Relaxed surfaces of Sc5AsSe5 (C2/m)

Miller indices refer to the conventional cell with roughly a = 12.2 Å, b = 5.5 Å, c = 7.7 Å, beta = 108.4°. A slab's termination, or an adsorbate's site, needn't be the most stable one. Unless it was free, the lattice is the bulk crystal's, which may come from another functional.

A (001) slab (4 As, 20 Sc and 20 Se atoms), relaxed in r2SCAN:
44
Lattice="6.6688 0 0 -2.2226 9.9415 0 0 0 29.4554" pbc="T T F"
Se 2.112 2.035 7.432
Se 5.508 0.422 8.59
Se 1.052 5.573 8.595
Sc 0.162 2.901 8.718
Sc 2.095 8.006 8.964
Sc 3.266 1.55 9.634
Se 4.514 4.003 9.803
Se -0.07 8.941 9.901
Sc -1.022 6.421 10.095
Sc 6.611 0.007 11.087
As 1.141 2.475 11.087
Sc 2.249 4.98 11.053
As 3.381 7.433 11.109
Se 4.376 1.029 12.216
Sc 5.618 3.428 12.337
Se 0.045 5.941 12.422
Sc 1.205 8.427 12.361
Sc 2.178 2.006 13.532
Se 3.362 4.456 13.487
Sc 4.402 6.983 13.533
Se -1.089 9.439 13.515
Se -0.011 2.942 14.708
Se 2.253 7.986 14.747
Se 3.331 1.489 15.94
Sc 4.509 3.944 15.922
Sc 0.064 8.921 15.923
Se -1.121 6.471 15.968
Se 2.197 4.986 17.033
Sc 1.036 2.5 17.095
Sc 3.292 7.499 17.118
Se -2.134 9.898 17.24
As 5.53 3.494 18.346
Sc 4.522 0.979 18.368
Sc -0.008 5.947 18.402
As 1.101 8.452 18.368
Sc 3.264 4.507 19.361
Se 2.312 1.986 19.554
Se 4.396 6.925 19.653
Sc -1.024 9.378 19.821
Sc 0.146 2.922 20.492
Sc 2.08 8.027 20.738
Se 5.625 0.563 20.866
Se 1.189 5.354 20.861
Se 0.129 8.893 22.024

A (203) slab (6 As, 30 Sc and 30 Se atoms), relaxed in r2SCAN with the first 25 atoms held:
66
Lattice="5.4452 0 0 -2.7226 21.9213 0 0 0 26.701" pbc="T T F"
Sc 2.723 16.482 11.128
Se 0 16.547 11.167
Se 2.723 13.832 11.492
Se 0 11.117 11.817
Sc 2.723 11.181 11.856
Sc 0 8.382 12.11
Se 2.723 8.459 12.191
As 0 5.742 12.503
Sc 2.723 5.742 12.503
Se 2.723 3.026 12.814
Sc 0 3.102 12.896
Sc 2.723 0.303 13.149
Se 0 0.368 13.188
Se 0 19.574 13.513
Se 2.723 16.859 13.839
Sc 0 16.924 13.877
Sc 2.723 14.125 14.131
Se 0 14.201 14.212
Sc 0 11.485 14.524
As 2.723 11.485 14.524
Se 0 8.769 14.835
Sc 2.723 8.845 14.917
Sc 0 6.046 15.17
Se 2.723 6.111 15.209
Se 0 3.395 15.534
Se 2.723 2.208 7.406
Se 2.723 21.374 7.733
Sc 0 21.705 7.902
Se 0 18.82 8.066
As 2.723 16.13 8.34
Sc 2.723 18.779 8.33
Se 0 13.391 8.422
Sc 0 16.106 8.617
Sc 2.723 13.528 8.963
Se 2.723 10.861 9.065
Sc 0 10.734 9.281
Se 0 8.143 9.442
Se 2.723 5.405 9.76
Sc 2.723 2.727 9.887
Sc 0 5.562 9.937
Se 0 2.77 10.155
Sc 0 0.03 10.462
As 2.723 0.019 10.488
Se 2.723 19.213 10.907
Sc 0 19.265 10.904
Se 2.723 0.713 15.814
Sc 0 0.764 15.881
Se 2.723 19.947 16.103
Sc 0 19.873 16.162
As 0 17.203 16.552
Sc 2.723 17.214 16.59
Sc 0 14.532 16.769
Se 2.723 14.475 16.989
Sc 2.723 11.664 17.078
Se 0 11.919 17.319
Se 2.723 9.109 17.598
Sc 2.723 6.506 17.738
Se 0 6.379 17.962
Sc 0 3.708 18.066
Sc 2.723 1.182 18.361
Se 2.723 3.876 18.619
As 0 1.121 18.666
Sc 2.723 20.38 18.679
Sc 0 17.915 19.022
Se 0 20.473 18.977
Se 2.723 17.721 19.39

A (130) slab (6 As, 30 Sc and 30 Se atoms), relaxed in r2SCAN with the first 25 atoms held:
66
Lattice="7.6679 0 0 -1.9161 17.5461 0 0 0 25.3563" pbc="T T F"
Se 1.92 14.185 10.734
Se 5.744 14.194 10.733
Sc 3.835 12.261 11.036
Se 1.925 10.327 11.34
Se 5.749 10.337 11.338
Sc -0.006 8.403 11.642
Sc 3.844 8.377 11.646
As 1.917 6.553 11.933
Se 5.751 6.553 11.933
Sc -0.01 4.728 12.219
Sc 3.841 4.702 12.223
Se 1.909 2.778 12.526
Se 5.753 2.769 12.527
Sc 0 0.845 12.829
Se -0.002 16.467 13.131
Se 3.843 16.458 13.133
Sc 1.911 14.534 13.435
Sc 5.762 14.508 13.439
Se 0.001 12.683 13.726
As 3.835 12.683 13.726
Sc 5.758 10.833 14.016
Sc 1.908 10.859 14.012
Se 0.003 8.899 14.32
Se 3.827 8.909 14.319
Sc 1.917 6.975 14.622
Se 0.044 15.418 7.613
Se 3.813 15.42 7.611
Sc 5.768 16.996 7.731
Se -0.002 11.685 7.945
As 3.847 11.733 8.234
Sc 1.937 13.583 8.236
Sc 5.75 13.575 8.229
Se 0.037 8.045 8.848
Sc 5.732 9.922 8.803
Sc 1.936 9.968 8.79
Se 3.798 8.035 8.858
Se 0.047 4.181 9.432
Sc 1.905 6.173 9.409
Se 3.801 4.194 9.456
Se 3.844 0.474 9.829
Sc 1.934 2.353 9.995
Sc 5.746 2.393 9.991
As -0.001 0.477 10.098
Sc 0.014 16.13 10.375
Sc 3.827 16.155 10.356
Se 0.009 5.03 14.895
Se 3.828 5.025 14.898
Sc 1.909 3.068 15.424
Sc 5.767 3.085 15.404
As 0.004 1.217 15.623
Sc -0.017 16.873 15.666
Sc 3.847 16.909 15.666
Se 3.828 1.218 15.782
Sc 3.837 13.097 16.247
Se 5.718 15.048 16.181
Se 1.957 15.052 16.192
Se 1.959 11.203 16.79
Se 5.709 11.208 16.796
Sc 0.019 9.321 16.857
Sc 3.827 9.275 16.869
Sc 0.009 5.578 17.442
Sc 3.819 5.574 17.439
As 1.907 7.506 17.412
Se 5.765 7.578 17.7
Se 5.751 3.859 17.944
Se 1.912 3.847 17.965

A (40-3) slab (10 As, 50 Sc and 50 Se atoms), relaxed in r2SCAN:
110
Lattice="10.8904 0 0 2.7226 19.8068 0 0 0 26.0841" pbc="T T F"
Se 8.175 2.021 7.375
Se 10.891 13.149 7.74
Se 5.445 13.166 7.745
Se 5.362 4.645 8.075
Se 10.973 4.628 8.113
Sc 2.724 13.334 8.094
Sc 8.168 13.335 8.091
Sc 8.175 4.361 8.294
Sc 2.719 4.739 8.46
As 2.726 15.821 8.503
As 8.165 15.819 8.496
Se 8.17 7.028 8.83
Sc 5.443 15.721 8.786
Sc 10.893 15.702 8.782
Se 2.719 7.228 8.958
Se 10.894 18.349 9.014
Se 5.443 18.431 8.988
Sc 5.478 7.146 9.133
Sc 10.857 7.136 9.146
Sc 2.713 18.225 9.533
Sc 8.179 18.236 9.519
Se 5.475 9.683 9.628
Se 10.861 9.677 9.632
Sc 8.171 1.132 9.738
Se 5.411 1.079 9.99
Se 10.928 1.078 10.017
Sc 2.724 0.971 10.285
Sc 5.445 12.199 10.395
Sc 10.891 12.193 10.392
Se 2.724 12.318 10.444
Se 8.167 12.338 10.446
Sc 5.428 3.707 10.702
As 2.718 3.658 10.79
As 8.173 3.679 10.792
Sc 10.906 3.698 10.782
Se 5.446 14.874 11.248
Se 10.891 14.863 11.246
Sc 2.724 15.005 11.183
Sc 8.168 15.021 11.188
Sc 8.168 6.304 11.526
Sc 2.723 6.293 11.584
Se 5.452 6.321 11.604
Se 10.883 6.319 11.625
Se 2.729 17.533 11.996
Se 8.163 17.538 11.968
Sc 5.448 9.017 12.208
Sc 10.887 9.016 12.212
Se 2.723 8.932 12.3
Se 8.167 8.929 12.285
Se 8.171 0.372 12.622
Sc 5.471 0.272 12.692
Sc 10.867 0.288 12.711
Se 2.722 0.325 12.77
As 5.445 11.549 13.042
Sc 8.168 11.544 13.044
As 10.89 11.549 13.042
Sc 2.723 11.555 13.04
Se 5.446 2.967 13.314
Sc 2.697 3.02 13.393
Sc 8.191 3.004 13.373
Se 10.888 2.92 13.462
Se 2.723 14.17 13.799
Se 8.168 14.167 13.784
Sc 5.442 14.081 13.876
Sc 10.894 14.083 13.873
Se 2.727 5.56 14.116
Se 8.162 5.566 14.088
Se 5.438 16.778 14.48
Sc 8.168 16.805 14.5
Se 10.897 16.779 14.459
Sc 2.723 16.794 14.558
Se 5.445 8.225 14.836
Se 10.89 8.236 14.838
Sc 2.722 8.077 14.896
Sc 8.167 8.093 14.901
As 2.718 19.42 15.292
As 8.173 19.441 15.294
Sc 10.874 19.401 15.302
Sc 5.463 19.392 15.382
Se 2.723 10.761 15.638
Se 8.167 10.781 15.641
Sc 5.445 10.899 15.689
Sc 10.89 10.906 15.692
Sc 5.443 2.321 15.799
Se 2.757 2.213 16.094
Se 8.13 2.214 16.067
Sc 10.887 2.16 16.346
Se 5.416 13.416 16.456
Se 10.92 13.422 16.452
Sc 2.712 4.862 16.565
Sc 8.178 4.874 16.551
Sc 10.924 15.963 16.939
Sc 5.413 15.953 16.952
Se 5.447 4.667 17.096
Se 10.887 4.75 17.07
Se 8.171 15.871 17.126
Sc 5.447 7.378 17.298
Sc 10.888 7.397 17.302
Se 2.721 16.071 17.254
As 2.726 7.28 17.588
As 8.164 7.278 17.581
Sc 8.171 18.36 17.624
Sc 2.715 18.738 17.79
Sc 2.722 9.764 17.993
Sc 8.167 9.764 17.99
Se 5.529 18.454 18.01
Se 10.808 18.47 17.971
Se 5.445 9.933 18.339
Se 10.89 9.95 18.345
Se 10.883 1.271 18.709
